Relaxed point defects in TiS3 (P21/m)

Each is one defect in a periodic cell, named by the atoms that it adds and removes. Nearby atoms may have rearranged, and its site needn't be the most stable one. Unless it was free, the lattice is the bulk crystal's, which may come from another functional.

One interstitial H atom (HS36Ti12, charge +1), relaxed in r2SCAN+rVV10:
49
Lattice="3.8394 0 8.75 9.9918 0 0.0164 0 10.2076 0" pbc="T T T"
S 1.623 2.522 1.478
S 4.671 2.556 1.536
S 6.688 2.573 1.493
S 9.598 2.565 1.534
S 1.672 5.947 1.521
S 4.654 5.947 1.544
S 6.673 5.957 1.523
S 4.66 9.35 1.537
S 6.678 9.343 1.495
S 9.599 9.29 1.511
S 1.625 9.378 1.544
S 9.643 5.929 1.555
Ti 10.456 0.813 3.032
Ti 5.743 0.851 2.994
H 2.539 1.311 2.983
Ti 10.655 4.246 3.046
Ti 5.682 4.256 3.035
Ti 5.672 7.646 3.03
Ti 10.646 7.632 3.044
S 8.131 0.834 3.921
S 3.175 4.23 3.914
S 8.173 4.249 3.931
S 8.161 7.644 3.933
S 3.158 7.65 3.907
S 3.42 0.864 3.958
S 10.687 2.515 4.795
S 5.711 2.57 4.82
S 10.667 5.943 4.824
S 5.664 5.956 4.815
S 5.669 9.348 4.81
S 10.662 9.365 4.807
Ti 3.195 2.593 5.737
Ti 8.169 2.556 5.713
Ti 3.167 5.947 5.688
Ti 8.162 5.951 5.712
Ti 3.147 9.299 5.71
Ti 8.155 9.344 5.718
S 4.183 0.819 7.166
S 9.178 0.84 7.195
S 7.158 0.85 7.212
S 12.154 0.857 7.195
S 7.167 4.248 7.218
S 9.187 4.246 7.199
S 4.185 4.262 7.206
S 12.153 4.272 7.225
S 4.169 7.64 7.188
S 9.173 7.647 7.207
S 12.138 7.645 7.214
S 7.153 7.652 7.219

One interstitial H atom (HS36Ti12, charge -1), loosely relaxed in r2SCAN+rVV10:
49
Lattice="3.8394 0 8.75 9.9918 0 0.0164 0 10.2076 0" pbc="T T T"
S 1.656 2.539 1.562
S 4.683 2.543 1.586
S 6.7 2.562 1.554
S 9.631 2.564 1.561
S 6.697 5.939 1.551
S 9.628 5.937 1.561
S 1.653 5.96 1.56
S 4.681 5.963 1.588
S 1.672 9.352 1.575
S 4.67 9.357 1.586
S 7.011 9.354 1.676
S 9.326 9.356 1.663
H 3.171 9.353 1.843
Ti 5.739 0.797 3.022
Ti 10.592 0.797 3.022
Ti 5.737 7.704 3.022
Ti 10.587 7.704 3.022
Ti 5.687 4.251 3.085
Ti 10.651 4.251 3.086
S 3.168 0.845 3.941
S 3.17 4.252 3.939
S 3.168 7.659 3.941
S 8.164 0.868 4.006
S 8.167 4.252 3.981
S 8.163 7.634 4.006
S 5.675 2.54 4.836
S 10.659 2.539 4.837
S 5.676 5.97 4.835
S 10.66 5.968 4.838
S 5.684 9.359 4.852
S 10.646 9.357 4.853
Ti 3.167 2.542 5.705
Ti 3.169 5.968 5.705
Ti 3.166 9.358 5.707
Ti 8.165 2.555 5.763
Ti 8.167 5.955 5.764
Ti 8.164 9.359 5.76
S 4.176 0.849 7.212
S 12.15 0.852 7.233
S 4.182 4.252 7.196
S 12.154 4.258 7.221
S 4.18 7.659 7.208
S 12.154 7.66 7.237
S 7.157 0.853 7.273
S 9.177 0.85 7.259
S 7.158 4.256 7.27
S 9.182 4.252 7.257
S 7.161 7.659 7.277
S 9.181 7.657 7.256

One interstitial Ag atom (AgS36Ti12, charge +1), relaxed in r2SCAN+rVV10:
49
Lattice="3.8394 0 8.75 9.9918 0 0.0164 0 10.2076 0" pbc="T T T"
Ag 2.987 7.668 0.556
S 6.707 2.549 1.537
S 9.673 2.542 1.545
S 6.732 5.953 1.545
S 6.731 9.351 1.542
S 4.688 2.549 1.568
S 1.7 2.551 1.581
S 1.664 5.816 1.56
S 4.717 5.904 1.563
S 9.647 5.96 1.57
S 9.642 9.334 1.574
S 4.716 9.405 1.568
S 1.658 9.501 1.557
Ti 5.711 0.875 3.069
Ti 10.655 0.889 3.097
Ti 5.711 4.224 3.069
Ti 10.656 4.206 3.094
Ti 5.718 7.653 3.057
Ti 10.682 7.652 3.064
S 3.196 0.86 3.938
S 8.192 0.886 3.924
S 3.197 4.239 3.936
S 8.193 4.209 3.921
S 3.198 7.653 3.922
S 8.207 7.653 3.908
S 5.699 5.942 4.81
S 10.701 5.945 4.822
S 5.701 9.369 4.812
S 10.702 9.365 4.823
S 5.701 2.552 4.851
S 10.684 2.553 4.876
Ti 8.238 5.907 5.641
Ti 8.237 9.404 5.645
Ti 3.2 2.553 5.722
Ti 8.187 2.553 5.743
Ti 3.196 5.948 5.703
Ti 3.198 9.365 5.703
S 7.185 7.651 6.955
S 9.22 7.653 7.137
S 4.22 0.849 7.202
S 7.203 0.816 7.218
S 12.193 0.846 7.243
S 9.223 0.85 7.204
S 4.221 4.255 7.2
S 7.203 4.288 7.216
S 9.224 4.251 7.203
S 12.194 4.262 7.245
S 4.186 7.655 7.222
S 12.158 7.658 7.197

One interstitial Ag atom (AgS36Ti12, charge +3), loosely relaxed in r2SCAN+rVV10:
49
Lattice="3.8394 0 8.75 9.9918 0 0.0164 0 10.2076 0" pbc="T T T"
S 1.526 8.675 0.164
S 4.878 9.82 1.065
S 6.605 2.573 1.494
S 1.591 2.466 1.613
S 4.592 2.714 1.562
S 6.618 5.927 1.61
S 4.607 6.084 1.577
S 10.199 9.251 1.647
S 9.562 2.532 1.663
S 1.636 5.927 1.718
S 9.608 5.946 1.665
S 6.698 9.214 1.725
Ag 2.782 9.328 2.174
Ti 5.663 0.916 2.992
Ti 10.591 4.229 3.114
Ti 5.612 4.257 3.082
Ti 5.614 7.567 3.18
Ti 10.554 1.059 3.309
Ti 10.567 7.428 3.348
S 3.098 0.92 3.941
S 8.11 0.861 3.924
S 3.107 4.256 3.982
S 8.103 4.252 3.966
S 3.114 7.629 4.01
S 8.123 7.639 3.967
S 5.613 2.57 4.846
S 5.57 9.418 4.808
S 5.617 5.926 4.91
S 10.599 9.354 4.885
S 10.612 2.638 4.987
S 10.614 5.828 5.024
Ti 8.063 2.575 5.749
Ti 8.109 9.379 5.705
Ti 3.114 2.585 5.789
Ti 3.126 5.854 5.771
Ti 8.106 5.912 5.766
Ti 3.084 9.453 5.751
S 9.147 0.891 7.11
S 7.115 7.637 7.125
S 4.17 7.761 7.148
S 4.147 0.914 7.189
S 9.125 7.688 7.239
S 7.133 0.826 7.261
S 12.114 0.895 7.328
S 7.068 4.247 7.276
S 9.083 4.244 7.287
S 4.158 4.27 7.281
S 12.128 4.268 7.348
S 12.179 7.719 7.391

One interstitial Na atom (NaS72Ti24, charge +1), relaxed in r2SCAN+rVV10:
97
Lattice="6.1524 -6.8051 -8.7336 6.1524 6.8051 -8.7336 8.8353 -6.8051 8.7582" pbc="T T T"
S 11.947 -0.848 -15.941
S 15.498 -2.551 -13.596
S 10.483 -2.552 -13.529
S 10.479 0.847 -13.525
S 12.969 -0.836 -12.705
Ti 15.502 -4.291 -11.861
Ti 10.481 -4.25 -11.761
Ti 10.481 -0.849 -11.761
S 14.38 -2.547 -10.652
S 9.459 -2.551 -10.258
S 11.506 0.85 -10.274
S 11.485 -2.55 -10.236
S 9.481 0.848 -10.243
Na 14.284 -2.555 -8.179
S 10.803 -7.651 -7.184
S 12.828 -7.656 -7.187
S 17.832 -7.66 -7.167
S 7.819 -7.649 -7.233
S 5.791 -4.243 -7.189
S 7.815 -4.241 -7.224
S 17.858 -4.247 -7.156
S 5.792 -0.862 -7.19
S 7.815 -0.863 -7.224
S 5.795 2.548 -7.207
S 7.819 2.545 -7.233
S 10.803 2.546 -7.183
S 15.808 -7.664 -7.136
S 12.77 -4.347 -7.145
S 15.843 -4.338 -7.104
S 10.755 -4.24 -7.146
S 10.756 -0.864 -7.147
S 12.771 -0.76 -7.143
Ti 6.811 -5.949 -5.72
Ti 6.817 -2.554 -5.69
Ti 6.812 0.841 -5.719
Ti 6.821 4.251 -5.727
Ti 11.791 -5.99 -5.647
Ti 16.848 -5.992 -5.623
Ti 11.79 -2.554 -5.641
Ti 16.844 -2.555 -5.631
Ti 11.791 0.882 -5.647
S 14.318 -9.356 -4.776
S 14.314 -5.962 -4.768
S 9.306 -5.924 -4.83
S 4.327 -2.551 -4.787
S 9.309 -2.551 -4.785
S 14.312 -2.552 -4.784
S 9.306 0.821 -4.829
S 4.327 0.855 -4.791
S 6.818 2.537 -3.971
S 11.821 -7.672 -3.911
S 16.821 -7.668 -3.872
S 6.822 -4.256 -3.929
S 11.809 -4.256 -3.901
S 16.823 -4.256 -3.885
S 6.822 -0.847 -3.929
S 11.808 -0.849 -3.901
Ti 9.351 -7.612 -3.127
Ti 14.309 -11.052 -3.004
Ti 14.309 -7.657 -3.004
Ti 4.328 -4.252 -3.023
Ti 14.312 -4.254 -3.01
Ti 9.304 -4.245 -3.02
Ti 9.304 -0.852 -3.02
Ti 4.328 -0.846 -3.023
Ti 14.312 -0.844 -3.01
S 10.346 -5.952 -1.565
S 10.345 0.849 -1.565
S 10.235 -9.359 -1.509
S 13.272 -9.356 -1.517
S 15.298 -9.356 -1.493
S 8.321 -6.001 -1.534
S 13.309 -5.953 -1.494
S 15.333 -5.953 -1.523
S 3.323 -2.55 -1.513
S 5.347 -2.55 -1.539
S 8.301 -2.55 -1.508
S 10.327 -2.551 -1.533
S 13.307 -2.551 -1.506
S 15.331 -2.55 -1.528
S 3.329 0.856 -1.509
S 5.354 0.854 -1.541
S 8.321 0.903 -1.533
S 13.309 0.851 -1.494
S 6.676 -4.255 1.546
S 11.706 -7.664 1.579
S 9.691 -7.574 1.628
S 11.68 -4.251 1.566
S 9.656 -4.248 1.598
Ti 5.671 -2.554 3.027
Ti 10.696 -5.922 3.11
Ti 10.675 -2.555 3.078
S 8.162 -5.946 3.965
S 10.671 -7.654 4.849
S 5.669 -4.238 4.822
S 10.669 -4.242 4.861
S 9.181 -5.953 7.211

One interstitial Li atom (LiS72Ti24, charge +1), relaxed in r2SCAN+rVV10:
97
Lattice="6.1524 -6.8051 -8.7336 6.1524 6.8051 -8.7336 8.8353 -6.8051 8.7582" pbc="T T T"
S 11.949 -0.852 -15.917
S 10.472 -2.551 -13.532
S 15.465 -2.551 -13.533
S 10.47 0.853 -13.537
S 12.969 -0.843 -12.668
Ti 10.469 -4.254 -11.774
Ti 15.473 -4.286 -11.806
Ti 10.468 -0.842 -11.773
S 14.435 -2.55 -10.356
S 9.461 -2.55 -10.262
S 11.485 -2.55 -10.279
S 9.465 0.854 -10.257
S 11.489 0.855 -10.28
Li 14.263 -2.555 -8.025
S 7.821 -7.656 -7.206
S 10.792 -7.656 -7.172
S 12.817 -7.664 -7.188
S 15.794 -7.662 -7.152
S 17.818 -7.658 -7.175
S 5.796 -4.252 -7.183
S 7.82 -4.252 -7.208
S 12.806 -4.312 -7.192
S 15.801 -4.294 -7.152
S 10.784 -4.233 -7.159
S 17.824 -4.243 -7.174
S 5.796 -0.855 -7.183
S 7.82 -0.854 -7.208
S 10.785 -0.873 -7.16
S 12.807 -0.794 -7.192
S 5.797 2.55 -7.183
S 7.821 2.55 -7.205
S 10.792 2.549 -7.172
Ti 6.815 -5.954 -5.696
Ti 11.808 -5.983 -5.661
Ti 6.816 -2.555 -5.691
Ti 11.808 -2.555 -5.652
Ti 6.815 0.845 -5.696
Ti 11.809 0.874 -5.661
Ti 6.817 4.251 -5.694
Ti 16.819 -5.981 -5.648
Ti 16.821 -2.555 -5.64
S 14.308 -9.356 -4.782
S 14.31 -5.96 -4.781
S 9.314 -5.938 -4.813
S 4.318 -2.552 -4.803
S 9.312 -2.552 -4.8
S 14.308 -2.552 -4.789
S 4.318 0.85 -4.804
S 9.315 0.835 -4.813
S 11.812 -7.659 -3.91
S 16.811 -7.661 -3.893
S 6.818 -4.252 -3.928
S 11.813 -4.257 -3.916
S 16.808 -4.256 -3.903
S 6.818 -0.852 -3.928
S 11.813 -0.847 -3.917
S 6.817 2.545 -3.934
Ti 9.32 -7.617 -3.072
Ti 14.308 -11.053 -3.016
Ti 14.307 -7.655 -3.016
Ti 14.307 -4.257 -3.018
Ti 4.317 -4.249 -3.037
Ti 9.309 -4.243 -3.033
Ti 9.309 -0.855 -3.033
Ti 4.317 -0.848 -3.038
Ti 14.308 -0.841 -3.018
S 10.32 -9.355 -1.572
S 13.294 -9.356 -1.509
S 15.319 -9.355 -1.521
S 8.309 -5.957 -1.527
S 13.302 -5.954 -1.506
S 15.326 -5.953 -1.528
S 10.335 -5.949 -1.548
S 8.308 -2.551 -1.517
S 10.333 -2.55 -1.54
S 13.302 -2.551 -1.517
S 3.311 -2.55 -1.526
S 5.335 -2.549 -1.547
S 15.326 -2.549 -1.537
S 10.335 0.849 -1.548
S 3.313 0.851 -1.524
S 5.338 0.851 -1.548
S 8.309 0.856 -1.528
S 13.302 0.853 -1.506
S 6.665 -4.246 1.546
S 11.672 -7.669 1.56
S 9.649 -7.619 1.581
S 9.641 -4.251 1.582
S 11.666 -4.254 1.558
Ti 10.666 -5.934 3.086
Ti 5.66 -2.554 3.053
Ti 10.662 -2.555 3.071
S 8.158 -5.948 3.952
S 10.656 -7.653 4.83
S 5.66 -4.249 4.823
S 10.659 -4.248 4.841
S 9.174 -5.951 7.206

One interstitial Zn atom (S36Ti12Zn, charge +2), relaxed in r2SCAN+rVV10:
49
Lattice="3.8394 0 8.75 9.9918 0 0.0164 0 10.2076 0" pbc="T T T"
Zn 1.949 7.654 0.049
S 4.643 2.549 1.53
S 6.663 2.551 1.521
S 1.68 5.916 1.508
S 6.652 5.958 1.516
S 1.679 9.392 1.513
S 6.652 9.356 1.518
S 1.67 2.549 1.566
S 9.642 2.553 1.585
S 9.634 5.942 1.645
S 4.633 5.955 1.566
S 4.634 9.35 1.564
S 9.633 9.37 1.645
Ti 5.655 0.862 3.028
Ti 5.657 4.239 3.027
Ti 5.664 7.654 3.047
Ti 10.65 0.912 3.117
Ti 10.65 4.189 3.117
Ti 10.653 7.654 3.131
S 3.151 0.874 3.922
S 8.161 0.879 3.922
S 3.153 4.23 3.922
S 8.162 4.222 3.921
S 3.158 7.656 3.944
S 8.173 7.654 3.94
S 5.66 2.553 4.823
S 5.668 5.933 4.806
S 5.667 9.381 4.806
S 10.635 2.554 4.888
S 10.673 5.932 4.851
S 10.674 9.381 4.85
Ti 3.176 2.553 5.727
Ti 8.139 2.555 5.738
Ti 3.153 5.904 5.682
Ti 8.198 5.892 5.664
Ti 3.155 9.408 5.681
Ti 8.198 9.425 5.663
S 4.188 7.66 7.098
S 7.214 7.658 7.061
S 4.18 0.846 7.21
S 7.155 0.828 7.215
S 9.175 0.865 7.217
S 12.15 0.859 7.236
S 9.176 4.245 7.217
S 12.15 4.246 7.237
S 4.18 4.264 7.21
S 7.155 4.279 7.216
S 9.217 7.659 7.209
S 12.171 7.656 7.274

One interstitial Zn atom (S36Ti12Zn), loosely relaxed in r2SCAN+rVV10:
49
Lattice="3.8394 0 8.75 9.9918 0 0.0164 0 10.2076 0" pbc="T T T"
S 1.68 2.551 1.531
S 4.66 5.949 1.52
S 9.678 5.955 1.539
S 4.646 9.344 1.536
S 1.693 9.365 1.545
S 9.667 9.352 1.549
S 4.657 2.545 1.589
S 6.681 2.551 1.58
S 9.651 2.551 1.567
S 1.704 5.948 1.558
S 6.692 5.946 1.616
S 6.68 9.364 1.603
Ti 5.666 0.887 3.103
Ti 10.673 0.851 3.055
Ti 5.671 4.21 3.108
Ti 10.676 4.247 3.055
Ti 5.677 7.653 3.117
Ti 10.676 7.654 3.061
S 3.173 7.653 3.943
S 8.171 7.653 3.934
S 3.177 0.849 3.954
S 8.169 0.833 3.965
S 3.18 4.249 3.955
S 8.171 4.262 3.965
S 10.669 2.554 4.837
S 5.644 5.928 4.818
S 10.679 5.939 4.81
S 5.645 9.383 4.819
S 10.681 9.378 4.81
S 5.692 2.548 4.87
Ti 3.165 2.553 5.723
Ti 8.185 2.55 5.72
Ti 3.161 5.996 5.767
Ti 8.175 6.012 5.767
Ti 3.163 9.319 5.766
Ti 8.177 9.3 5.771
S 6.741 7.653 6.962
S 9.556 7.654 6.998
S 7.174 0.843 7.247
S 9.193 0.842 7.218
S 4.184 0.853 7.22
S 4.181 4.255 7.222
S 7.171 4.262 7.241
S 9.19 4.256 7.218
S 4.222 7.656 7.217
S 12.068 7.659 7.224
S 12.158 0.854 7.255
S 12.154 4.252 7.253
Zn 8.1 7.654 8.712

One interstitial Zn atom (S36Ti12Zn, charge -2), loosely relaxed in r2SCAN+rVV10:
49
Lattice="3.8394 0 8.75 9.9918 0 0.0164 0 10.2076 0" pbc="T T T"
S 1.674 2.54 1.525
S 6.677 2.533 1.546
S 1.695 5.937 1.548
S 4.655 5.96 1.528
S 9.669 5.959 1.546
S 1.686 9.351 1.541
S 4.648 9.355 1.533
S 4.657 2.557 1.572
S 9.644 2.56 1.575
S 6.685 5.924 1.582
S 6.68 9.35 1.573
S 9.66 9.363 1.551
Ti 10.671 0.849 3.064
Ti 5.669 0.892 3.098
Ti 5.676 4.193 3.105
Ti 10.673 4.246 3.067
Ti 5.683 7.652 3.111
Ti 10.67 7.652 3.069
S 3.174 7.656 3.94
S 8.171 7.659 3.936
S 8.173 0.842 3.964
S 3.175 0.851 3.951
S 3.177 4.249 3.951
S 8.174 4.267 3.964
S 10.67 2.55 4.849
S 5.65 5.924 4.819
S 10.679 5.94 4.816
S 5.651 9.38 4.82
S 10.677 9.371 4.816
S 5.687 2.544 4.88
Ti 3.171 2.553 5.723
Ti 8.184 2.553 5.722
Ti 3.17 5.998 5.763
Ti 8.17 6.013 5.767
Ti 3.171 9.317 5.763
Ti 8.173 9.304 5.769
S 6.735 7.659 6.972
S 9.545 7.656 7.019
S 4.192 0.846 7.215
S 9.202 0.844 7.22
S 4.188 4.25 7.22
S 9.197 4.26 7.218
S 4.231 7.653 7.214
S 12.066 7.661 7.214
S 7.183 0.85 7.257
S 12.165 0.858 7.267
S 7.179 4.269 7.254
S 12.162 4.261 7.263
Zn 8.08 7.658 8.729

One interstitial Zn atom (S36Ti12Zn, charge -1, atomic moments summing to 0.8 μB), loosely relaxed in r2SCAN+rVV10:
49
Lattice="3.8394 0 8.75 9.9918 0 0.0164 0 10.2076 0" pbc="T T T"
S 1.679 2.549 1.534
S 6.679 2.543 1.549
S 4.66 5.95 1.518
S 9.674 5.955 1.546
S 4.648 9.349 1.53
S 1.69 9.363 1.548
S 4.66 2.548 1.566
S 9.648 2.553 1.573
S 1.701 5.945 1.56
S 6.688 5.935 1.597
S 6.679 9.36 1.583
S 9.663 9.356 1.555
Ti 5.668 0.897 3.1
Ti 10.671 0.852 3.063
Ti 5.674 4.193 3.106
Ti 10.674 4.247 3.065
Ti 5.679 7.653 3.115
Ti 10.673 7.654 3.069
S 3.172 7.654 3.943
S 8.171 7.657 3.936
S 8.174 0.84 3.966
S 3.173 0.85 3.953
S 3.175 4.247 3.955
S 8.175 4.264 3.966
S 10.67 2.552 4.846
S 5.647 5.923 4.819
S 10.68 5.939 4.814
S 5.648 9.382 4.821
S 10.679 9.376 4.815
S 5.687 2.546 4.88
Ti 3.17 2.552 5.724
Ti 8.181 2.551 5.721
Ti 3.168 5.995 5.765
Ti 8.169 6.011 5.767
Ti 3.17 9.319 5.765
Ti 8.17 9.302 5.77
S 6.74 7.655 6.969
S 9.55 7.656 7.001
S 4.185 0.849 7.22
S 7.177 0.847 7.248
S 9.196 0.844 7.219
S 4.182 4.252 7.223
S 7.174 4.265 7.244
S 9.193 4.259 7.218
S 4.228 7.654 7.215
S 12.069 7.659 7.215
S 12.158 0.855 7.26
S 12.155 4.256 7.257
Zn 8.099 7.655 8.72

One interstitial Zn atom (S36Ti12Zn, charge +1, atomic moments summing to 0.7 μB), loosely relaxed in r2SCAN+rVV10:
49
Lattice="3.8394 0 8.75 9.9918 0 0.0164 0 10.2076 0" pbc="T T T"
Zn 4.194 7.662 0.092
S 1.688 2.55 1.524
S 4.651 5.926 1.541
S 9.675 5.952 1.549
S 1.694 9.36 1.543
S 4.662 2.549 1.59
S 6.684 2.55 1.57
S 9.66 2.547 1.556
S 1.701 5.944 1.552
S 6.685 5.948 1.616
S 4.643 9.381 1.554
S 6.679 9.358 1.606
S 9.668 9.354 1.558
Ti 5.676 0.902 3.108
Ti 10.681 0.859 3.051
Ti 5.678 4.195 3.111
Ti 10.679 4.236 3.052
Ti 5.672 7.654 3.116
Ti 10.68 7.652 3.056
S 3.182 0.858 3.948
S 8.175 0.852 3.944
S 3.181 4.239 3.949
S 8.176 4.243 3.943
S 3.177 7.652 3.942
S 8.166 7.652 3.935
S 10.672 2.553 4.84
S 5.648 5.924 4.825
S 10.681 5.941 4.816
S 5.652 9.389 4.826
S 10.681 9.373 4.817
S 5.698 2.551 4.879
Ti 3.166 2.553 5.732
Ti 8.191 2.552 5.728
Ti 3.162 5.965 5.741
Ti 8.176 5.955 5.713
Ti 3.164 9.349 5.74
Ti 8.175 9.358 5.716
S 6.834 7.655 6.978
S 9.429 7.651 7.028
S 7.177 0.847 7.24
S 9.197 0.84 7.213
S 4.185 0.852 7.223
S 4.182 4.255 7.227
S 7.175 4.264 7.235
S 9.194 4.255 7.214
S 4.202 7.662 7.199
S 12.094 7.651 7.217
S 12.159 0.852 7.257
S 12.156 4.251 7.252

One interstitial F atom (FS36Ti12, charge -1), relaxed in r2SCAN+rVV10:
49
Lattice="3.8394 0 8.75 9.9918 0 0.0164 0 10.2076 0" pbc="T T T"
S 6.189 10.162 0.605
S 4.619 2.526 1.514
S 9.764 9.323 1.539
S 9.631 2.522 1.582
S 1.661 2.553 1.581
S 1.629 5.934 1.569
S 4.543 6.025 1.572
S 9.6 5.956 1.609
S 6.617 2.705 1.666
S 6.549 5.905 1.688
S 1.827 9.342 1.658
S 7.08 8.971 1.911
F 4.461 9.151 2.318
Ti 5.665 0.662 2.884
Ti 10.666 0.822 3.075
Ti 10.608 4.245 3.095
Ti 5.509 4.25 3.137
Ti 10.666 7.655 3.1
Ti 5.504 7.657 3.161
S 8.095 0.841 3.919
S 3.14 0.83 3.97
S 3.082 4.253 3.994
S 8.108 4.289 3.958
S 8.15 7.629 4.019
S 3.068 7.593 4.065
S 5.599 2.488 4.791
S 10.614 2.542 4.846
S 5.585 5.946 4.917
S 10.596 5.939 4.895
S 5.637 9.355 4.904
S 10.624 9.356 4.872
Ti 3.152 2.53 5.725
Ti 8.032 2.579 5.666
Ti 8.094 9.376 5.734
Ti 3.093 5.941 5.815
Ti 8.101 5.96 5.79
Ti 3.136 9.361 5.769
S 9.155 0.978 6.979
S 4.187 0.841 7.225
S 7.072 4.229 7.244
S 9.092 4.248 7.232
S 9.125 7.712 7.249
S 7.172 0.83 7.327
S 12.159 0.87 7.257
S 4.125 4.213 7.264
S 12.094 4.211 7.288
S 4.122 7.644 7.278
S 7.11 7.651 7.283
S 12.093 7.674 7.328

One interstitial F atom (FS36Ti12, charge +1), loosely relaxed in r2SCAN+rVV10:
49
Lattice="3.8394 0 8.75 9.9918 0 0.0164 0 10.2076 0" pbc="T T T"
S 1.523 2.828 1.154
S 1.626 5.023 1.184
S 6.608 2.579 1.503
S 9.742 5.684 1.543
S 6.66 5.963 1.546
S 1.696 9.953 1.515
S 4.585 2.561 1.599
S 4.632 6 1.579
F 2.028 7.303 1.584
S 9.765 9.32 1.589
S 4.658 9.351 1.556
S 6.685 9.396 1.556
S 9.616 2.475 1.733
Ti 5.651 0.863 3.049
Ti 5.648 4.268 3.047
Ti 5.691 7.678 3.045
Ti 10.875 7.738 3.018
Ti 10.649 0.798 3.297
Ti 10.645 4.217 3.26
S 3.142 4.268 3.944
S 8.206 7.655 3.893
S 3.156 0.893 3.973
S 8.164 0.867 3.966
S 8.167 4.248 3.977
S 3.228 7.747 3.99
S 5.667 2.569 4.834
S 5.676 5.981 4.819
S 10.704 6.034 4.814
S 5.685 9.383 4.84
S 10.678 9.303 4.909
S 10.67 2.542 4.964
Ti 3.177 2.575 5.742
Ti 3.177 6.004 5.706
Ti 8.168 5.981 5.703
Ti 8.157 9.348 5.715
Ti 8.152 2.554 5.765
Ti 3.205 9.394 5.781
S 4.221 4.292 7.075
S 7.157 0.845 7.236
S 9.175 0.828 7.232
S 4.204 0.895 7.238
S 7.202 4.284 7.237
S 9.218 4.268 7.197
S 9.166 7.648 7.237
S 7.149 7.666 7.194
S 12.174 0.895 7.293
S 12.202 4.315 7.277
S 4.197 7.66 7.267
S 12.169 7.7 7.26

One interstitial F atom (FS36Ti12, atomic moments summing to 0.7 μB), loosely relaxed in r2SCAN+rVV10:
49
Lattice="3.8394 0 8.75 9.9918 0 0.0164 0 10.2076 0" pbc="T T T"
S 6.355 0.069 0.717
S 4.579 2.533 1.549
S 9.82 9.317 1.498
S 9.608 2.51 1.598
S 1.636 2.555 1.551
S 6.58 2.73 1.584
S 1.622 5.932 1.551
S 9.595 5.949 1.61
S 4.532 6.018 1.59
S 6.539 5.932 1.665
S 1.863 9.342 1.658
S 7.138 8.898 1.848
F 4.497 9.199 2.304
Ti 5.596 0.681 2.961
Ti 10.677 0.82 3.064
Ti 5.52 4.247 3.146
Ti 10.602 4.242 3.086
Ti 10.678 7.649 3.087
Ti 5.493 7.655 3.174
S 8.079 0.811 3.908
S 3.142 0.841 3.977
S 3.085 4.254 3.994
S 8.088 4.278 3.958
S 8.15 7.619 4.023
S 3.083 7.595 4.055
S 5.596 2.489 4.802
S 10.604 2.537 4.837
S 10.596 5.937 4.886
S 5.585 5.958 4.917
S 5.627 9.36 4.912
S 10.626 9.351 4.863
Ti 3.144 2.539 5.734
Ti 8.038 2.563 5.664
Ti 8.097 9.364 5.743
Ti 3.089 5.939 5.817
Ti 8.111 5.951 5.795
Ti 3.135 9.357 5.771
S 9.138 0.954 7.019
S 12.138 0.869 7.225
S 7.071 4.216 7.233
S 9.091 4.233 7.23
S 4.162 0.844 7.252
S 7.145 0.828 7.31
S 4.12 4.221 7.27
S 12.089 4.213 7.287
S 4.118 7.643 7.278
S 7.108 7.644 7.279
S 9.126 7.709 7.274
S 12.09 7.676 7.319

One interstitial N atom (NS36Ti12, charge -1), loosely relaxed in r2SCAN+rVV10:
49
Lattice="3.8394 0 8.75 9.9918 0 0.0164 0 10.2076 0" pbc="T T T"
S 1.66 2.573 1.526
S 4.622 2.56 1.483
S 6.64 2.563 1.522
S 9.634 2.577 1.542
S 1.655 5.984 1.54
S 4.608 5.991 1.525
S 6.631 5.981 1.518
S 1.669 9.379 1.522
S 4.632 9.361 1.536
S 9.641 9.378 1.538
S 9.627 5.989 1.567
S 6.651 9.327 1.591
Ti 5.627 0.851 3.017
Ti 10.638 0.867 3.04
Ti 5.616 4.27 2.984
Ti 10.638 4.267 3.05
Ti 5.627 7.672 3.06
Ti 10.634 7.695 3.063
S 3.146 0.876 3.917
S 8.097 0.86 3.855
S 3.13 4.267 3.931
S 8.134 4.309 3.875
S 3.136 7.693 3.944
S 8.142 7.719 3.958
S 5.605 2.602 4.747
S 10.625 2.556 4.817
S 5.628 5.966 4.801
S 10.634 5.977 4.822
S 5.639 9.373 4.805
S 10.653 9.405 4.832
Ti 8.028 2.565 5.596
Ti 3.158 2.539 5.735
Ti 3.135 5.984 5.694
Ti 8.1 5.98 5.674
Ti 3.191 9.429 5.741
Ti 8.184 9.483 5.812
N 8.745 1.092 6.702
S 4.405 0.901 7.11
S 9.106 4.186 7.113
S 6.98 0.925 7.181
S 4.146 4.284 7.198
S 7.096 4.303 7.188
S 12.118 4.276 7.218
S 9.155 7.531 7.168
S 4.176 7.674 7.197
S 12.148 7.698 7.233
S 12.18 0.862 7.305
S 7.157 7.753 7.266
S 9.895 0.474 7.671

One interstitial N atom (NS36Ti12, charge +1), relaxed in r2SCAN+rVV10:
49
Lattice="3.8394 0 8.75 9.9918 0 0.0164 0 10.2076 0" pbc="T T T"
S 6.342 9.326 1.435
S 1.466 9.391 1.378
S 6.722 2.514 1.541
S 1.691 2.571 1.529
S 9.663 2.574 1.529
S 4.82 5.62 1.49
S 6.821 5.889 1.477
S 9.702 5.941 1.477
S 1.728 5.994 1.547
S 4.707 2.398 1.552
S 9.449 9.401 1.613
S 4.347 9.522 1.719
N 4.094 8.078 2.572
Ti 10.613 0.867 3.041
Ti 10.688 4.257 3.036
Ti 10.575 7.682 2.981
Ti 5.695 0.843 3.135
Ti 5.759 4.138 3.06
Ti 5.881 7.354 3.121
S 2.958 7.854 3.792
S 3.141 0.899 3.946
S 3.199 4.264 3.896
S 8.214 7.625 3.943
S 8.154 0.829 3.958
S 8.207 4.229 3.953
S 10.669 2.565 4.827
S 10.71 5.987 4.795
S 5.668 9.277 4.811
S 10.635 9.382 4.816
S 5.678 2.534 4.882
S 5.682 5.86 4.869
Ti 8.181 2.535 5.731
Ti 3.157 2.578 5.712
Ti 8.21 5.934 5.736
Ti 3.195 5.954 5.658
Ti 8.164 9.345 5.736
Ti 3.168 9.429 5.725
S 4.195 7.681 7.128
S 7.165 0.831 7.239
S 9.186 0.824 7.21
S 4.183 0.903 7.198
S 7.194 4.239 7.236
S 9.213 4.22 7.218
S 4.18 4.307 7.183
S 12.154 4.313 7.187
S 9.208 7.631 7.219
S 12.166 7.669 7.166
S 12.151 0.891 7.253
S 7.186 7.625 7.251
